Relaxed structures: Cs2PdF3Br

Biaxial strain was applied to Cs2PdF3Br in the (001) plane. Positive strain is tensile. Indices refer to the conventional cell of the ordered crystal (Amm2). The atoms and the rest of the lattice relaxed, so that the only stress is the imposed one.

Cs2PdF3Br (Amm2), relaxed in PBEsol (Quantum ESPRESSO):
{"group": "Amm2", "cell": {"a": 4.085, "b": 10.444, "c": 8.389}, "sites": [["Br", "2b", 0.5, 0, 0.5645], ["Cs", "4d", 0, 0.2111, 0.0003], ["F", "2b", 0.5, 0, 0.0388], ["F", "4e", 0.5, 0.1891, 0.2723], ["Pd", "2b", 0.5, 0, 0.2793]]}

Cs2PdF3Br (Amm2), relaxed in r2SCAN (VASP):
{"group": "Amm2", "cell": {"a": 4.141, "b": 10.683, "c": 8.234}, "sites": [["Br", "2b", 0.5, 0, 0.5757], ["Cs", "4d", 0, 0.2065, 0.9934], ["F", "2b", 0.5, 0, 0.0372], ["F", "4e", 0.5, 0.185, 0.2729], ["Pd", "2b", 0.5, 0, 0.2823]]}

Cs2PdF3Br (Amm2), -0.75% biaxial strain in the (001) plane, relaxed in HSE06 (VASP):
{"group": "Amm2", "cell": {"a": 4.138, "b": 10.625, "c": 8.663}, "sites": [["Br", "2b", 0.5, 0, 0.5579], ["Cs", "4d", 0, 0.211, 0.9982], ["F", "2b", 0.5, 0, 0.0473], ["F", "4e", 0.5, 0.1853, 0.2731], ["Pd", "2b", 0.5, 0, 0.2799]]}

Cs2PdF3Br (Amm2), -0.75% biaxial strain in the (001) plane, relaxed in PBEsol (Quantum ESPRESSO):
{"group": "Amm2", "cell": {"a": 4.055, "b": 10.365, "c": 8.466}, "sites": [["Br", "2b", 0.5, 0, 0.5619], ["Cs", "4d", 0, 0.2115, 0.0008], ["F", "2b", 0.5, 0, 0.0408], ["F", "4e", 0.5, 0.1905, 0.2721], ["Pd", "2b", 0.5, 0, 0.2792]]}

Cs2PdF3Br (Amm2), -0.75% biaxial strain in the (001) plane, relaxed in r2SCAN (VASP):
{"group": "Amm2", "cell": {"a": 4.11, "b": 10.607, "c": 8.316}, "sites": [["Br", "2b", 0.5, 0, 0.5725], ["Cs", "4d", 0, 0.2074, 0.9943], ["F", "2b", 0.5, 0, 0.0393], ["F", "4e", 0.5, 0.1863, 0.2727], ["Pd", "2b", 0.5, 0, 0.282]]}

Cs2PdF3Br (Amm2), -1.5% biaxial strain in the (001) plane, relaxed in HSE06 (VASP):
{"group": "Amm2", "cell": {"a": 4.106, "b": 10.545, "c": 8.736}, "sites": [["Br", "2b", 0.5, 0, 0.5555], ["Cs", "4d", 0, 0.2113, 0.9987], ["F", "2b", 0.5, 0, 0.049], ["F", "4e", 0.5, 0.1866, 0.273], ["Pd", "2b", 0.5, 0, 0.2798]]}

Cs2PdF3Br (Amm2), -1.5% biaxial strain in the (001) plane, relaxed in PBEsol (Quantum ESPRESSO):
{"group": "Amm2", "cell": {"a": 4.024, "b": 10.287, "c": 8.543}, "sites": [["Br", "2b", 0.5, 0, 0.5593], ["Cs", "4d", 0, 0.2119, 0.0012], ["F", "2b", 0.5, 0, 0.0428], ["F", "4e", 0.5, 0.1919, 0.272], ["Pd", "2b", 0.5, 0, 0.2791]]}

Cs2PdF3Br (Amm2), -1.5% biaxial strain in the (001) plane, relaxed in r2SCAN (VASP):
{"group": "Amm2", "cell": {"a": 4.079, "b": 10.527, "c": 8.404}, "sites": [["Br", "2b", 0.5, 0, 0.5692], ["Cs", "4d", 0, 0.2082, 0.9954], ["F", "2b", 0.5, 0, 0.0414], ["F", "4e", 0.5, 0.1876, 0.2724], ["Pd", "2b", 0.5, 0, 0.2816]]}

Cs2PdF3Br (Amm2), -2.25% biaxial strain in the (001) plane, relaxed in HSE06 (VASP):
{"group": "Amm2", "cell": {"a": 4.075, "b": 10.465, "c": 8.81}, "sites": [["Br", "2b", 0.5, 0, 0.5532], ["Cs", "4d", 0, 0.2115, 0.999], ["F", "2b", 0.5, 0, 0.0509], ["F", "4e", 0.5, 0.188, 0.273], ["Pd", "2b", 0.5, 0, 0.2797]]}

Cs2PdF3Br (Amm2), -2.25% biaxial strain in the (001) plane, relaxed in PBEsol (Quantum ESPRESSO):
{"group": "Amm2", "cell": {"a": 3.993, "b": 10.209, "c": 8.62}, "sites": [["Br", "2b", 0.5, 0, 0.5569], ["Cs", "4d", 0, 0.2121, 0.0015], ["F", "2b", 0.5, 0, 0.0449], ["F", "4e", 0.5, 0.1933, 0.272], ["Pd", "2b", 0.5, 0, 0.2792]]}

Cs2PdF3Br (Amm2), -2.25% biaxial strain in the (001) plane, relaxed in r2SCAN (VASP):
{"group": "Amm2", "cell": {"a": 4.048, "b": 10.447, "c": 8.49}, "sites": [["Br", "2b", 0.5, 0, 0.5661], ["Cs", "4d", 0, 0.2089, 0.9962], ["F", "2b", 0.5, 0, 0.0436], ["F", "4e", 0.5, 0.189, 0.2722], ["Pd", "2b", 0.5, 0, 0.2814]]}

Cs2PdF3Br (Amm2), -2.25% biaxial strain in the (001) plane, other dimensions held, relaxed in HSE06 (VASP):
{"group": "Amm2", "cell": {"a": 4.075, "b": 10.465, "c": 8.588}, "sites": [["Br", "2b", 0.5, 0, 0.5612], ["Cs", "4d", 0, 0.2103, 0.9967], ["F", "2b", 0.5, 0, 0.0463], ["F", "4e", 0.5, 0.1878, 0.2731], ["Pd", "2b", 0.5, 0, 0.2807]]}

Cs2PdF3Br (Amm2), -2.25% biaxial strain in the (001) plane, other dimensions held, relaxed in PBEsol (Quantum ESPRESSO):
{"group": "Amm2", "cell": {"a": 3.993, "b": 10.209, "c": 8.388}, "sites": [["Br", "2b", 0.5, 0, 0.5655], ["Cs", "4d", 0, 0.2111, 0.9993], ["F", "2b", 0.5, 0, 0.0397], ["F", "4e", 0.5, 0.193, 0.2719], ["Pd", "2b", 0.5, 0, 0.2801]]}

Cs2PdF3Br (Amm2), -2.25% biaxial strain in the (001) plane, other dimensions held, relaxed in r2SCAN (VASP):
{"group": "Amm2", "cell": {"a": 4.048, "b": 10.447, "c": 8.228}, "sites": [["Br", "2b", 0.5, 0, 0.5764], ["Cs", "4d", 0, 0.2072, 0.9934], ["F", "2b", 0.5, 0, 0.0377], ["F", "4e", 0.5, 0.1886, 0.2721], ["Pd", "2b", 0.5, 0, 0.2827]]}
